Relaxed structures: P-43m Cu3VSe4(110) on P42/mnm SnO2(100)

1 cell of Cu3VSe4(110) on 3 of SnO2(100), with [001] along [01-1]; the film is strained by +4.9% and +0.1% in the plane and −1.7% along its normal. The learned potential PET-MAD placed the film on the substrate, for up to three pairs of terminations. DFT then relaxed up to 6 Å on each side of the interface, with the rest of the substrate held and the rest of the film rigid, and the same atoms of each slab alone.

The interface (18 Cu, 48 O, 24 Se, 24 Sn and 6 V atoms), relaxed in r2SCAN+rVV10:
120
Lattice="3.2048 4.7519 0 -6.4097 4.7519 0 0 0 57.6" pbc="T T F"
O -0.001 1.725 7.127
O -3.206 6.477 7.127
O -0.001 6.477 7.127
Sn -1.603 2.321 8.162
Sn -4.808 7.073 8.162
Sn -1.603 7.073 8.162
O -3.205 3.425 9.021
O 0 3.425 9.021
O -3.205 8.177 9.021
O -4.809 5.725 9.679
O -1.604 5.725 9.679
O 1.601 5.725 9.679
Sn -0.001 0.005 10.563
Sn -3.206 4.757 10.563
Sn -0.001 4.757 10.563
O -4.809 3.822 11.471
O -1.604 3.822 11.471
O 1.601 3.822 11.471
O 0 1.451 12.023
O -3.205 6.203 12.023
O 0 6.203 12.023
Sn -1.602 2.376 12.935
Sn 1.602 2.376 12.935
Sn -1.602 7.128 12.935
O -3.205 3.299 13.859
O 0 3.3 13.859
O -3.205 8.052 13.859
O -4.807 5.676 14.388
O -1.602 5.676 14.388
O 1.602 5.676 14.388
Sn 0 0 15.311
Sn -3.205 4.752 15.311
Sn 0 4.752 15.311
O -4.807 3.828 16.235
O -1.602 3.828 16.235
O 1.602 3.828 16.235
O 0 1.452 16.764
O -3.205 6.204 16.764
O 0 6.204 16.764
Sn -1.602 2.376 17.687
Sn 1.602 2.376 17.687
Sn -1.602 7.128 17.687
O -3.205 3.299 18.611
O 0 3.3 18.611
O -3.205 8.052 18.611
O -4.807 5.676 19.14
O -1.602 5.676 19.14
O 1.602 5.676 19.14
Sn 0 0 20.063
Sn -3.205 4.752 20.063
Sn 0 4.752 20.063
O -4.811 3.811 20.959
O -1.599 3.83 20.987
O 1.603 3.826 20.975
O -0.003 1.443 21.545
O -3.22 6.181 21.544
O 0.017 6.19 21.532
Sn 1.589 2.409 22.444
Sn -1.599 7.112 22.407
Sn -1.594 2.39 22.462
O -3.225 3.363 23.281
O -3.185 8.097 23.307
O 0 3.375 23.357
O -4.819 5.782 23.953
O -1.583 5.839 24.007
O 1.592 5.811 24.018
Sn -3.185 4.74 24.731
Sn -3.231 9.457 24.792
Sn 0.007 4.695 24.961
O 1.668 3.903 25.792
O -1.691 3.955 25.778
O -4.795 4.177 25.869
Se -0.116 6.146 27.423
Cu -4.07 3.558 27.518
Se -0.176 2.6 29.192
V -2.46 2.568 29.265
Se -3.262 4.812 29.268
Cu -0.848 4.904 29.339
Cu -0.84 1.384 31.138
Cu -4.075 3.715 31.219
Se -0.041 6.204 31.195
Se -3.263 8.6 31.206
Se -0.009 2.444 33.102
V -5.669 4.974 33.103
Se -3.318 5.001 33.101
Cu -4.027 7.327 33.103
Cu -4.068 3.748 35.007
Se -3.261 8.597 35.005
Cu -0.863 1.371 35.054
Se -0.056 6.222 35.057
V -2.464 2.598 36.96
Se -0.113 2.625 36.959
Se -3.214 4.82 36.959
Cu -0.822 4.951 36.96
Cu -0.864 1.372 38.864
Cu -4.068 3.748 38.911
Se -0.056 6.221 38.862
Se -3.261 8.598 38.914
Se -0.009 2.444 40.816
V -5.669 4.974 40.817
Se -3.318 5.001 40.816
Cu -4.027 7.327 40.817
Cu -4.068 3.748 42.721
Se -3.261 8.597 42.72
Cu -0.863 1.371 42.768
Se -0.056 6.222 42.771
V -2.464 2.598 44.674
Se -0.113 2.625 44.673
Se -3.214 4.82 44.673
Cu -0.822 4.951 44.674
Cu -0.872 1.365 46.582
Cu -4.046 3.762 46.63
Se -0.061 6.226 46.574
Se -3.245 8.601 46.622
Se -0.066 2.488 48.539
V -5.633 4.963 48.522
Se -3.358 5.019 48.548
Cu -4.054 7.344 48.525
Cu -1.001 1.067 50.08
Se -3.205 8.551 50.424

The strained slab of P-43m Cu3VSe4(110) alone (18 Cu, 24 Se and 6 V atoms), relaxed in r2SCAN+rVV10:
48
Lattice="3.2048 4.7519 0 -6.4097 4.7519 0 0 0 38.4" pbc="T T F"
Se -0.018 6.235 7.675
Cu -4.115 3.561 7.933
Se -0.174 2.713 9.529
V -2.459 2.651 9.577
Se -3.286 4.928 9.571
Cu -0.86 5.03 9.581
Cu -0.855 1.466 11.452
Cu -4.08 3.801 11.52
Se -0.057 6.287 11.487
Se -3.273 8.676 11.516
Se -0.016 2.516 13.414
V -5.676 5.046 13.415
Se -3.325 5.073 13.414
Cu -4.035 7.399 13.415
Cu -4.076 3.82 15.319
Se -3.268 8.669 15.318
Cu -0.87 1.443 15.367
Se -0.064 6.294 15.37
V -2.471 2.67 17.273
Se -0.12 2.697 17.271
Se -3.221 4.892 17.271
Cu -0.83 5.023 17.273
Cu -0.871 1.444 19.177
Cu -4.075 3.819 19.224
Se -0.064 6.293 19.175
Se -3.268 8.67 19.227
Se -0.016 2.516 21.129
V -5.676 5.046 21.13
Se -3.325 5.073 21.128
Cu -4.035 7.399 21.13
Cu -4.076 3.82 23.034
Se -3.268 8.669 23.032
Cu -0.87 1.443 23.081
Se -0.064 6.294 23.084
V -2.471 2.67 24.987
Se -0.12 2.697 24.986
Se -3.221 4.892 24.986
Cu -0.83 5.023 24.987
Cu -0.879 1.437 26.894
Cu -4.053 3.834 26.943
Se -0.068 6.298 26.887
Se -3.252 8.672 26.935
V -5.64 5.035 28.834
Cu -4.061 7.416 28.837
Se -0.074 2.56 28.851
Se -3.365 5.091 28.861
Cu -1.008 1.139 30.393
Se -3.213 8.623 30.737
